Relaxed structures from a DFT study of Cu on S's site in free-standing monolayer 2H-MoS2

They can include metastable forms and reference structures, such as a clean host or a free molecule. Learned potentials proposed many of the starting structures, and made any amorphous part.

A slab (CuMo36S71, charge +2, net moment 1 μB), relaxed in r2SCAN+rVV10:
108
Lattice="19.0338 0 0 -9.5169 16.4837 0 0 0 19" pbc="T T F"
S 0 1.831 7.777
S 3.176 1.848 7.8
S 15.859 1.849 7.8
S -1.603 4.572 7.8
S 1.603 4.573 7.799
S 0 7.324 7.844
S -7.944 15.555 7.801
S -4.76 15.568 7.844
S 4.761 15.568 7.843
S 7.945 15.556 7.799
S 6.343 1.84 7.859
S 9.517 1.838 7.868
S 12.691 1.84 7.857
S 4.763 4.581 7.859
S 7.932 4.582 7.873
S 11.102 4.582 7.872
S 14.271 4.581 7.859
S -3.18 7.32 7.858
S 3.18 7.319 7.858
S 6.348 7.325 7.873
S 9.517 7.326 7.878
S 12.685 7.325 7.873
S -4.765 10.069 7.869
S -1.59 10.07 7.859
S 1.59 10.07 7.858
S 4.765 10.069 7.868
S 7.934 10.07 7.873
S 11.101 10.07 7.873
S -6.354 12.817 7.859
S -3.177 12.818 7.859
S 0 12.82 7.859
S 3.177 12.818 7.858
S 6.354 12.817 7.858
S 9.517 12.814 7.859
S -1.587 15.573 7.859
S 1.587 15.573 7.858
Mo 0 0.021 9.324
Mo -1.567 2.736 9.325
Mo 1.568 2.736 9.323
Mo 3.141 0.018 9.366
Mo 6.335 0.006 9.406
Mo 9.517 0.003 9.415
Mo 12.699 0.006 9.405
Mo 15.894 0.018 9.365
Mo 4.741 2.747 9.405
Mo 7.926 2.749 9.422
Mo 11.108 2.749 9.422
Mo 14.293 2.747 9.404
Mo -3.164 5.479 9.405
Mo 0 5.457 9.366
Mo 3.164 5.479 9.405
Mo 6.342 5.492 9.425
Mo 9.517 5.494 9.43
Mo 12.692 5.493 9.425
Mo -1.587 8.23 9.406
Mo 1.587 8.23 9.406
Mo 4.758 8.236 9.422
Mo 7.93 8.241 9.431
Mo 11.103 8.241 9.431
Mo 14.276 8.236 9.423
Mo -3.175 10.987 9.415
Mo 0 10.984 9.41
Mo 3.175 10.987 9.414
Mo 6.349 10.992 9.422
Mo 9.517 10.991 9.425
Mo 12.685 10.992 9.423
Mo -4.769 13.741 9.407
Mo -1.59 13.738 9.41
Mo 1.59 13.738 9.41
Mo 4.769 13.741 9.405
Mo -7.94 13.75 9.406
Mo 7.94 13.751 9.404
S 3.097 1.827 10.924
S 15.937 1.827 10.923
S -1.545 4.515 10.924
S 1.545 4.515 10.924
S 0 7.289 10.942
S -7.964 15.635 10.924
S -4.79 15.586 10.943
S 4.791 15.586 10.941
S 7.965 15.635 10.923
S 6.325 1.83 10.965
S 9.517 1.83 10.973
S 12.709 1.83 10.964
S 4.745 4.571 10.968
S 7.926 4.575 10.981
S 11.108 4.575 10.981
S 14.288 4.571 10.967
S -3.162 7.309 10.965
S 3.161 7.309 10.965
S 6.339 7.323 10.981
S 9.517 7.325 10.985
S 12.694 7.323 10.981
S -4.757 10.073 10.974
S -1.584 10.063 10.963
S 1.585 10.063 10.962
S 4.758 10.074 10.973
S 7.93 10.078 10.981
S 11.103 10.078 10.981
S -6.354 12.838 10.966
S -3.18 12.826 10.963
S 0 12.82 10.961
S 3.18 12.827 10.962
S 6.354 12.838 10.964
S 9.516 12.835 10.968
S -1.595 15.571 10.963
S 1.596 15.571 10.962
Cu 0.011 1.83 11.223

A slab (CuMo36S71, charge +1), relaxed in r2SCAN+rVV10:
108
Lattice="19.0338 0 0 -9.5169 16.4837 0 0 0 19" pbc="T T F"
S 0 1.831 7.782
S 3.18 1.848 7.805
S 15.856 1.849 7.807
S -1.605 4.575 7.808
S 1.604 4.576 7.806
S -7.943 15.553 7.808
S 7.943 15.554 7.807
S 6.347 1.84 7.867
S 9.518 1.838 7.878
S 12.689 1.84 7.868
S 4.766 4.583 7.868
S 7.934 4.583 7.883
S 11.101 4.583 7.883
S 14.268 4.583 7.869
S -3.181 7.322 7.869
S 0 7.327 7.854
S 3.181 7.322 7.867
S 6.35 7.326 7.883
S 9.517 7.326 7.889
S 12.685 7.326 7.884
S -4.764 10.069 7.879
S -1.59 10.071 7.869
S 1.59 10.071 7.868
S 4.764 10.07 7.878
S 7.933 10.069 7.883
S 11.101 10.069 7.884
S -6.352 12.814 7.868
S -3.175 12.817 7.869
S 0 12.82 7.869
S 3.176 12.818 7.868
S 6.352 12.815 7.868
S 9.517 12.812 7.869
S -4.757 15.566 7.853
S -1.585 15.571 7.868
S 1.586 15.571 7.868
S 4.758 15.567 7.853
Mo 0 0.02 9.329
Mo -1.568 2.736 9.331
Mo 1.57 2.738 9.327
Mo 3.142 0.018 9.374
Mo 6.337 0.005 9.417
Mo 9.517 0.002 9.428
Mo 12.698 0.006 9.417
Mo 15.893 0.018 9.375
Mo 4.743 2.747 9.414
Mo 7.927 2.749 9.435
Mo 11.108 2.749 9.435
Mo 14.292 2.747 9.414
Mo -3.164 5.48 9.415
Mo 0 5.458 9.375
Mo 3.165 5.48 9.414
Mo 6.343 5.493 9.437
Mo 9.517 5.494 9.444
Mo 12.691 5.493 9.438
Mo -1.587 8.231 9.418
Mo 1.588 8.231 9.418
Mo 4.758 8.237 9.435
Mo 7.931 8.242 9.444
Mo 11.103 8.241 9.445
Mo 14.276 8.237 9.436
Mo -3.174 10.987 9.428
Mo 0 10.985 9.424
Mo 3.175 10.987 9.428
Mo 6.349 10.992 9.435
Mo 9.517 10.991 9.438
Mo 12.686 10.992 9.436
Mo -7.939 13.75 9.415
Mo -4.768 13.74 9.418
Mo -1.589 13.738 9.423
Mo 1.59 13.738 9.423
Mo 4.768 13.74 9.417
Mo 7.939 13.75 9.414
S 3.098 1.828 10.932
S 15.936 1.827 10.932
S -1.545 4.515 10.933
S 1.546 4.515 10.932
S -7.964 15.635 10.933
S 7.965 15.634 10.932
S 6.326 1.83 10.978
S 9.518 1.83 10.988
S 12.709 1.83 10.978
S 4.746 4.571 10.978
S 7.927 4.575 10.996
S 11.108 4.575 10.997
S 14.288 4.571 10.979
S -3.161 7.309 10.979
S 0 7.289 10.954
S 3.162 7.309 10.978
S 6.34 7.323 10.996
S 9.517 7.326 11.002
S 12.694 7.323 10.998
S -4.757 10.074 10.99
S -1.584 10.064 10.979
S 1.585 10.063 10.978
S 4.758 10.074 10.988
S 7.93 10.078 10.997
S 11.104 10.078 10.997
S -6.353 12.838 10.979
S -3.179 12.826 10.978
S 0 12.82 10.978
S 3.18 12.826 10.978
S 6.354 12.838 10.978
S 9.517 12.835 10.979
S -4.79 15.586 10.954
S -1.595 15.571 10.978
S 1.595 15.571 10.978
S 4.791 15.586 10.953
Cu 0.013 1.834 11.218

A slab (CuMo36S71, charge +1, net moment 2 μB), relaxed in r2SCAN+rVV10:
108
Lattice="19.0338 0 0 -9.5169 16.4837 0 0 0 19" pbc="T T F"
S 0 1.84 7.828
S 3.22 1.821 7.82
S 15.812 1.82 7.819
S -1.595 4.597 7.838
S 1.595 4.594 7.841
S 6.363 1.828 7.889
S 9.517 1.83 7.9
S 12.671 1.828 7.889
S 4.771 4.586 7.89
S 7.937 4.582 7.906
S 11.097 4.583 7.906
S 14.263 4.586 7.889
S -3.183 7.329 7.901
S 0.001 7.337 7.892
S 3.183 7.327 7.902
S 6.35 7.332 7.915
S 9.517 7.334 7.919
S 12.684 7.332 7.914
S -4.765 10.076 7.916
S -1.588 10.072 7.908
S 1.589 10.071 7.909
S 4.766 10.075 7.917
S 7.935 10.078 7.923
S 11.099 10.078 7.922
S -6.353 12.819 7.91
S -3.173 12.811 7.906
S 0.001 12.814 7.906
S 3.174 12.811 7.907
S 6.354 12.819 7.911
S 9.517 12.824 7.916
S -7.945 15.561 7.859
S -4.746 15.554 7.884
S -1.58 15.559 7.898
S 1.58 15.559 7.898
S 4.747 15.554 7.885
S 7.946 15.561 7.86
Mo 1.637 2.711 9.331
Mo 17.395 2.715 9.327
Mo 0.003 0.047 9.39
Mo 3.162 0.009 9.409
Mo 15.873 0.009 9.41
Mo 4.763 2.744 9.429
Mo 14.27 2.744 9.428
Mo -3.164 5.479 9.434
Mo 0 5.48 9.411
Mo 3.164 5.477 9.436
Mo -3.168 16.48 9.444
Mo 3.168 16.48 9.444
Mo 9.517 -0.001 9.455
Mo 7.931 2.744 9.456
Mo 11.103 2.744 9.456
Mo 6.349 5.491 9.46
Mo 9.517 5.498 9.467
Mo 12.685 5.491 9.459
Mo -4.759 8.242 9.467
Mo -1.591 8.231 9.454
Mo 1.592 8.231 9.455
Mo 4.76 8.242 9.468
Mo 7.93 8.244 9.476
Mo 11.104 8.244 9.476
Mo -3.171 10.985 9.467
Mo 0 10.985 9.463
Mo 3.172 10.985 9.467
Mo 6.351 10.994 9.475
Mo 9.517 11 9.478
Mo 12.684 10.994 9.474
Mo -4.76 13.738 9.455
Mo -1.588 13.731 9.458
Mo 1.589 13.731 9.459
Mo 4.761 13.738 9.456
Mo -7.934 13.756 9.459
Mo 7.936 13.756 9.46
S -1.555 4.494 10.948
S 1.554 4.492 10.948
S 3.137 1.821 10.964
S 6.335 1.828 10.999
S 9.517 1.828 11.012
S 12.699 1.828 10.999
S 15.898 1.822 10.962
S 4.75 4.566 10.996
S 7.93 4.573 11.017
S 11.105 4.573 11.016
S 14.284 4.566 10.994
S -3.166 7.301 11.007
S 0 7.294 10.989
S 3.166 7.3 11.008
S 6.341 7.319 11.023
S 9.517 7.325 11.029
S 12.693 7.319 11.022
S -4.758 10.073 11.024
S -1.584 10.061 11.016
S 1.585 10.061 11.017
S 4.758 10.073 11.025
S 7.932 10.079 11.033
S 11.103 10.079 11.032
S -6.349 12.841 11.017
S -3.175 12.823 11.015
S 0 12.819 11.015
S 3.176 12.823 11.016
S 6.35 12.841 11.018
S 9.518 12.845 11.021
S -7.954 15.646 10.975
S -4.774 15.581 10.987
S -1.589 15.567 11.008
S 1.59 15.568 11.008
S 4.775 15.582 10.987
S 7.957 15.648 10.974
Cu -0.003 1.942 11.181

A slab (CuMo36S71, net moment 1 μB), relaxed in r2SCAN+rVV10:
108
Lattice="19.0338 0 0 -9.5169 16.4837 0 0 0 19" pbc="T T F"
S -0.001 1.841 7.82
S 3.21 1.829 7.82
S 15.82 1.826 7.816
S -1.597 4.598 7.833
S 1.597 4.589 7.84
S 6.359 1.831 7.888
S 9.516 1.832 7.9
S 12.674 1.831 7.886
S 4.767 4.584 7.893
S 7.934 4.584 7.907
S 11.098 4.584 7.905
S 14.265 4.586 7.888
S -3.179 7.329 7.898
S 0.001 7.328 7.892
S 3.179 7.325 7.902
S 6.349 7.332 7.915
S 9.516 7.333 7.918
S 12.684 7.333 7.912
S -4.764 10.074 7.914
S -1.587 10.071 7.906
S 1.59 10.07 7.907
S 4.765 10.073 7.917
S 7.934 10.078 7.921
S 11.1 10.078 7.92
S -6.352 12.821 7.906
S -3.172 12.813 7.902
S 0.001 12.813 7.904
S 3.174 12.813 7.905
S 6.354 12.822 7.909
S 9.517 12.824 7.912
S -7.942 15.563 7.854
S -4.747 15.557 7.881
S -1.581 15.562 7.895
S 1.583 15.562 7.896
S 4.75 15.558 7.883
S 7.945 15.566 7.857
Mo 1.621 2.715 9.34
Mo 17.407 2.728 9.33
Mo 0.009 0.045 9.385
Mo 3.164 0.013 9.408
Mo 6.346 0 9.443
Mo 12.689 0.001 9.444
Mo 15.872 0.015 9.409
Mo 4.758 2.739 9.431
Mo 14.274 2.741 9.427
Mo -0.001 5.466 9.414
Mo 3.167 5.479 9.44
Mo 15.865 5.483 9.434
Mo 7.931 2.746 9.456
Mo 11.102 2.746 9.455
Mo 6.345 5.493 9.461
Mo 9.516 5.496 9.467
Mo 12.688 5.494 9.458
Mo -4.758 8.239 9.466
Mo -1.586 8.232 9.454
Mo 1.587 8.232 9.456
Mo 4.758 8.238 9.469
Mo 7.931 8.246 9.476
Mo 11.103 8.246 9.474
Mo -6.347 10.996 9.471
Mo -3.172 10.987 9.464
Mo 0.001 10.983 9.462
Mo 3.173 10.987 9.466
Mo 6.348 10.997 9.473
Mo 9.517 10.999 9.476
Mo -4.76 13.738 9.452
Mo -1.586 13.734 9.456
Mo 1.588 13.734 9.457
Mo 4.762 13.739 9.454
Mo -7.936 13.759 9.455
Mo 7.939 13.76 9.457
Mo 0.001 16.481 9.454
S 3.13 1.82 10.967
S 6.334 1.828 11.001
S 9.517 1.828 11.011
S 12.701 1.83 11
S 15.906 1.828 10.963
S -1.559 4.497 10.953
S 1.554 4.492 10.955
S 4.748 4.564 10.999
S 7.928 4.573 11.018
S 11.107 4.574 11.017
S 14.285 4.566 10.994
S -3.164 7.303 11.008
S -0.001 7.289 10.992
S 3.162 7.302 11.011
S 6.341 7.32 11.025
S 9.517 7.325 11.029
S 12.693 7.321 11.022
S -4.757 10.073 11.022
S -1.585 10.062 11.015
S 1.585 10.062 11.017
S 4.758 10.073 11.025
S 7.931 10.081 11.032
S 11.104 10.081 11.03
S -6.349 12.843 11.015
S -3.175 12.824 11.013
S 0 12.819 11.013
S 3.176 12.825 11.015
S 6.352 12.844 11.017
S 9.518 12.846 11.02
S -7.95 15.646 10.975
S -4.775 15.582 10.986
S -1.59 15.569 11.007
S 1.592 15.57 11.007
S 4.777 15.584 10.987
S 7.959 15.651 10.972
Cu -0.008 1.912 11.184

A slab (CuMo36S71, charge +1), relaxed in HSE06:
108
Lattice="18.902 0 0 -9.451 16.3696 0 0 0 19" pbc="T T F"
S 0 1.819 7.745
S 3.151 1.839 7.767
S 6.299 1.828 7.817
S 9.451 1.825 7.824
S 12.602 1.827 7.816
S 15.752 1.839 7.766
S -1.594 4.537 7.766
S 1.593 4.537 7.766
S 4.73 4.549 7.819
S 14.171 4.55 7.818
S 7.877 4.55 7.828
S 11.024 4.55 7.827
S -3.158 7.27 7.816
S 0 7.273 7.803
S 3.158 7.269 7.816
S 6.304 7.274 7.828
S 9.451 7.275 7.832
S 12.597 7.275 7.827
S -4.731 10 7.823
S -1.579 10.001 7.814
S 1.579 10.001 7.814
S 4.731 10 7.824
S 7.878 10 7.828
S 11.024 10.001 7.828
S -6.309 12.728 7.817
S -3.154 12.73 7.814
S 0 12.732 7.814
S 3.155 12.73 7.814
S 6.309 12.728 7.816
S 9.451 12.726 7.819
S -7.893 15.45 7.768
S 7.895 15.449 7.767
S -4.728 15.461 7.804
S -1.576 15.464 7.814
S 1.576 15.464 7.814
S 4.728 15.461 7.803
Mo 0 0.024 9.286
Mo 3.119 0.018 9.323
Mo 15.783 0.018 9.322
Mo -1.555 2.717 9.285
Mo 1.554 2.717 9.285
Mo 0 5.421 9.322
Mo 6.293 0.006 9.358
Mo 9.451 0.002 9.365
Mo 12.609 0.006 9.357
Mo 4.71 2.729 9.36
Mo 7.871 2.73 9.373
Mo 11.031 2.73 9.372
Mo 14.192 2.729 9.358
Mo -3.144 5.443 9.358
Mo 3.143 5.442 9.359
Mo 6.299 5.455 9.375
Mo 9.451 5.456 9.379
Mo 12.602 5.455 9.374
Mo -1.577 8.175 9.357
Mo 1.576 8.175 9.357
Mo 4.725 8.18 9.372
Mo 7.875 8.184 9.379
Mo 11.026 8.184 9.379
Mo 14.177 8.18 9.372
Mo -3.152 10.912 9.365
Mo 0 10.909 9.36
Mo 3.152 10.912 9.365
Mo 6.304 10.916 9.372
Mo 9.451 10.914 9.375
Mo 12.597 10.916 9.372
Mo -4.735 13.645 9.358
Mo -1.579 13.643 9.36
Mo 1.579 13.643 9.36
Mo 4.735 13.645 9.357
Mo -7.884 13.654 9.359
Mo 7.884 13.654 9.359
S 3.083 1.814 10.875
S 6.284 1.817 10.912
S 9.451 1.817 10.917
S 12.618 1.817 10.91
S 15.819 1.814 10.873
S -1.538 4.492 10.873
S 1.537 4.491 10.874
S 4.716 4.542 10.914
S 7.873 4.544 10.925
S 11.029 4.544 10.924
S 14.185 4.542 10.913
S 0 7.243 10.887
S -3.141 7.262 10.91
S 3.141 7.262 10.911
S 6.297 7.274 10.925
S 9.451 7.275 10.928
S 12.605 7.274 10.924
S -4.724 10.004 10.917
S -1.573 9.995 10.907
S 1.573 9.995 10.907
S 4.724 10.004 10.917
S 7.875 10.007 10.925
S 11.027 10.007 10.925
S -6.308 12.746 10.911
S -3.156 12.737 10.908
S 0 12.732 10.906
S 3.156 12.737 10.907
S 6.307 12.746 10.911
S 9.451 12.742 10.914
S -7.905 15.52 10.875
S -4.754 15.476 10.889
S -1.583 15.462 10.908
S 1.583 15.463 10.907
S 4.754 15.477 10.887
S 7.905 15.52 10.874
Cu 0.005 1.819 11.255

A slab (CuMo36S71, net moment 1 μB), relaxed in HSE06:
108
Lattice="18.902 0 0 -9.451 16.3696 0 0 0 19" pbc="T T F"
S 0 1.829 7.781
S 3.185 1.818 7.785
S 6.313 1.819 7.847
S 12.587 1.819 7.843
S 15.714 1.816 7.778
S -1.585 4.564 7.795
S 1.586 4.557 7.802
S 14.166 4.553 7.845
S 0.001 7.276 7.848
S -7.892 15.458 7.818
S -4.717 15.451 7.841
S 4.718 15.451 7.84
S 7.895 15.459 7.819
S 9.45 1.819 7.857
S 4.734 4.552 7.852
S 7.878 4.551 7.863
S 11.021 4.552 7.861
S -3.157 7.278 7.854
S 3.157 7.275 7.858
S 6.305 7.28 7.871
S 9.45 7.282 7.874
S 12.596 7.282 7.867
S -4.732 10.006 7.87
S -1.577 10.001 7.861
S 1.578 10.001 7.862
S 4.732 10.004 7.872
S 7.879 10.009 7.877
S 11.023 10.009 7.876
S -6.31 12.733 7.865
S -3.151 12.726 7.859
S 0 12.726 7.859
S 3.152 12.725 7.859
S 6.311 12.733 7.865
S 9.451 12.736 7.871
S -1.572 15.455 7.853
S 1.571 15.455 7.851
Mo 0.006 0.048 9.34
Mo 1.607 2.695 9.297
Mo 17.29 2.705 9.286
Mo 3.14 0.013 9.362
Mo 6.301 0.001 9.394
Mo 12.601 0.001 9.391
Mo 15.763 0.013 9.359
Mo 4.725 2.721 9.384
Mo 7.876 2.727 9.405
Mo 11.025 2.727 9.403
Mo 14.175 2.722 9.378
Mo 0 5.43 9.365
Mo 3.147 5.443 9.39
Mo 15.755 5.445 9.383
Mo 6.301 5.455 9.41
Mo 9.451 5.458 9.415
Mo 12.6 5.456 9.406
Mo -4.725 8.182 9.413
Mo -1.576 8.176 9.401
Mo 1.576 8.176 9.403
Mo 4.725 8.181 9.416
Mo 7.876 8.189 9.423
Mo 11.026 8.189 9.422
Mo -6.304 10.92 9.42
Mo -3.151 10.911 9.412
Mo 0 10.907 9.408
Mo 3.151 10.911 9.412
Mo 6.305 10.921 9.421
Mo 9.451 10.922 9.425
Mo -4.728 13.643 9.402
Mo -1.576 13.639 9.404
Mo 1.577 13.639 9.404
Mo 4.729 13.644 9.401
Mo -7.883 13.663 9.408
Mo 7.884 13.663 9.408
Mo 0 16.367 9.402
S 3.111 1.808 10.915
S 6.291 1.816 10.944
S 12.612 1.817 10.94
S 15.791 1.813 10.908
S -1.552 4.472 10.896
S 1.547 4.469 10.9
S 4.716 4.535 10.942
S 14.186 4.535 10.935
S -0.001 7.242 10.932
S -3.142 7.254 10.947
S -7.895 15.536 10.92
S -4.741 15.474 10.929
S -1.579 15.461 10.948
S 1.581 15.462 10.947
S 4.743 15.475 10.927
S 7.899 15.539 10.917
S 9.452 1.815 10.951
S 7.874 4.542 10.959
S 11.03 4.542 10.956
S 3.141 7.254 10.951
S 6.297 7.271 10.965
S 9.452 7.274 10.968
S 12.606 7.27 10.962
S -4.724 10.003 10.962
S -1.574 9.993 10.954
S 1.574 9.993 10.955
S 4.724 10.004 10.963
S 7.875 10.01 10.972
S 11.028 10.01 10.971
S -3.152 12.735 10.954
S 0.001 12.73 10.952
S 3.154 12.736 10.953
S -6.305 12.752 10.958
S 6.306 12.754 10.957
S 9.451 12.754 10.963
Cu -0.003 1.894 11.222

A slab (CuMo36S71, charge -1, net moment 2 μB), relaxed in r2SCAN+rVV10:
108
Lattice="19.0338 0 0 -9.5169 16.4837 0 0 0 19" pbc="T T F"
S 0.001 1.831 7.858
S 3.205 1.82 7.861
S 6.355 1.83 7.925
S 9.517 1.831 7.939
S 12.679 1.83 7.924
S 15.829 1.821 7.861
S -1.593 4.612 7.861
S 1.593 4.612 7.861
S 4.764 4.581 7.923
S 7.933 4.579 7.94
S 11.101 4.579 7.94
S 14.271 4.581 7.922
S -3.176 7.335 7.924
S 0 7.344 7.913
S 3.177 7.335 7.924
S 6.346 7.327 7.94
S 9.517 7.326 7.946
S 12.688 7.328 7.94
S -4.758 10.073 7.939
S -1.586 10.08 7.932
S 1.587 10.08 7.932
S 4.759 10.073 7.939
S 7.93 10.071 7.94
S 11.104 10.071 7.94
S -6.338 12.812 7.925
S -3.166 12.817 7.932
S 0 12.82 7.935
S 3.167 12.817 7.932
S 6.339 12.812 7.924
S 9.517 12.814 7.923
S -7.905 15.545 7.861
S 7.906 15.545 7.861
S -4.742 15.558 7.914
S -1.58 15.565 7.932
S 1.58 15.565 7.932
S 4.743 15.558 7.913
Mo 3.169 0.002 9.441
Mo 15.866 0.002 9.441
Mo 1.61 2.76 9.368
Mo 17.425 2.76 9.367
Mo 0 5.489 9.441
Mo 9.517 16.457 9.368
Mo 4.752 2.739 9.463
Mo 7.929 2.745 9.492
Mo 11.106 2.745 9.492
Mo 14.282 2.739 9.463
Mo -3.162 5.493 9.463
Mo 3.162 5.493 9.463
Mo 6.342 5.492 9.489
Mo 9.517 5.493 9.498
Mo 12.693 5.492 9.489
Mo -4.755 8.241 9.492
Mo -1.585 8.244 9.479
Mo 1.586 8.244 9.479
Mo 4.756 8.241 9.492
Mo 7.93 8.242 9.498
Mo 11.105 8.242 9.499
Mo -6.343 10.992 9.492
Mo -3.17 10.99 9.492
Mo 0 10.99 9.49
Mo 3.171 10.99 9.491
Mo 6.344 10.992 9.492
Mo 9.517 10.993 9.489
Mo -7.926 13.746 9.463
Mo -4.756 13.735 9.479
Mo -1.585 13.736 9.49
Mo 1.586 13.736 9.49
Mo 4.756 13.735 9.479
Mo 7.927 13.746 9.463
Mo -3.17 16.482 9.479
Mo 0 16.481 9.492
Mo 3.171 16.482 9.479
S 3.108 1.829 10.991
S 6.327 1.828 11.035
S 9.517 1.829 11.047
S 12.708 1.828 11.035
S 15.927 1.829 10.99
S -1.552 4.523 10.99
S 1.552 4.524 10.99
S 4.738 4.567 11.024
S 7.924 4.575 11.049
S 11.11 4.575 11.049
S 14.296 4.567 11.024
S -3.16 7.311 11.035
S 0 7.307 11.018
S 3.161 7.311 11.035
S 6.338 7.322 11.049
S 12.696 7.322 11.049
S -4.756 10.074 11.047
S -1.584 10.068 11.044
S 1.585 10.068 11.044
S 4.757 10.074 11.047
S 7.931 10.081 11.049
S 11.103 10.081 11.049
S -6.351 12.838 11.036
S -3.175 12.824 11.044
S 0 12.82 11.046
S 3.176 12.824 11.044
S 6.351 12.838 11.035
S 9.517 12.843 11.024
S -7.961 15.625 10.99
S -4.774 15.577 11.019
S -1.591 15.569 11.044
S 1.592 15.569 11.044
S 4.775 15.577 11.018
S 7.962 15.625 10.99
Cu 0 1.831 11.142
S 9.517 7.326 11.054

A slab (CuMo36S71, charge -1), relaxed in r2SCAN+rVV10:
108
Lattice="19.0338 0 0 -9.5169 16.4837 0 0 0 19" pbc="T T F"
S 3.235 1.822 7.846
S 0.009 1.838 7.856
S 6.371 1.831 7.916
S 9.523 1.831 7.937
S 12.677 1.829 7.926
S 15.821 1.822 7.858
S -1.582 4.559 7.895
S 1.609 4.63 7.85
S 4.786 4.594 7.907
S 7.95 4.585 7.939
S 11.113 4.582 7.949
S 14.28 4.577 7.941
S -3.172 7.312 7.948
S -0.002 7.332 7.919
S 3.186 7.345 7.919
S 6.36 7.34 7.94
S -1.594 10.068 7.947
S 1.581 10.074 7.934
S 4.763 10.078 7.94
S -6.357 12.829 7.95
S -3.179 12.813 7.946
S -0.011 12.812 7.938
S 3.159 12.809 7.929
S 6.34 12.814 7.931
S 9.518 12.829 7.945
S 4.724 15.547 7.901
S 7.909 15.543 7.865
S -7.947 15.584 7.899
S -4.75 15.559 7.916
S -1.585 15.559 7.932
S 1.571 15.558 7.927
S 9.53 7.335 7.958
S 12.696 7.327 7.962
S -4.763 10.071 7.962
S 7.94 10.082 7.952
S 11.107 10.08 7.964
Mo 1.653 2.774 9.331
Mo 3.178 0.031 9.443
Mo 18.939 0.032 9.407
Mo 17.413 2.65 9.397
Mo 4.774 2.748 9.448
Mo 0.028 5.477 9.445
Mo 3.182 5.502 9.449
Mo 6.325 16.475 9.434
Mo 6.346 0.001 9.477
Mo 7.938 2.747 9.489
Mo 11.107 2.742 9.495
Mo 14.279 2.727 9.474
Mo -3.152 5.465 9.486
Mo 6.356 5.5 9.483
Mo 9.527 5.496 9.505
Mo 12.7 5.487 9.507
Mo -4.749 8.233 9.515
Mo -1.581 8.23 9.494
Mo 1.588 8.238 9.479
Mo 4.762 8.246 9.491
Mo 11.111 8.247 9.518
Mo 7.938 8.25 9.507
Mo -6.347 11.002 9.516
Mo -3.173 10.987 9.508
Mo -0.003 10.983 9.496
Mo 3.168 10.986 9.491
Mo 6.344 10.995 9.499
Mo 9.517 11.005 9.511
Mo -4.763 13.745 9.494
Mo -1.591 13.733 9.495
Mo 1.578 13.73 9.488
Mo 4.746 13.73 9.477
Mo -7.945 13.771 9.489
Mo 7.918 13.754 9.48
Mo -0.003 16.479 9.489
Mo 3.161 16.475 9.475
S 6.334 1.833 11.03
S 9.517 1.826 11.047
S 12.7 1.817 11.038
S 15.897 1.783 11.018
S 3.127 1.857 10.982
S -1.526 4.464 10.982
S 1.586 4.515 10.98
S 4.754 4.574 11.012
S 7.93 4.577 11.048
S 14.3 4.552 11.044
S 0.01 7.291 11.025
S 3.169 7.311 11.032
S 6.343 7.325 11.049
S 1.585 10.061 11.045
S 4.755 10.075 11.05
S -0.003 12.817 11.049
S 3.167 12.819 11.042
S 6.339 12.839 11.041
S 9.509 12.858 11.048
S -4.779 15.592 11.025
S -1.595 15.571 11.043
S 1.583 15.563 11.04
S 4.756 15.567 11.016
S 7.908 15.631 11.02
S -7.992 15.681 10.986
S 11.112 4.569 11.059
S -3.149 7.293 11.053
S 9.52 7.327 11.066
S 12.7 7.317 11.069
S -4.756 10.074 11.068
S -1.582 10.061 11.055
S 7.928 10.086 11.061
S 11.102 10.087 11.07
S -3.179 12.828 11.055
S -6.359 12.858 11.055
Cu 0.081 1.893 11.154
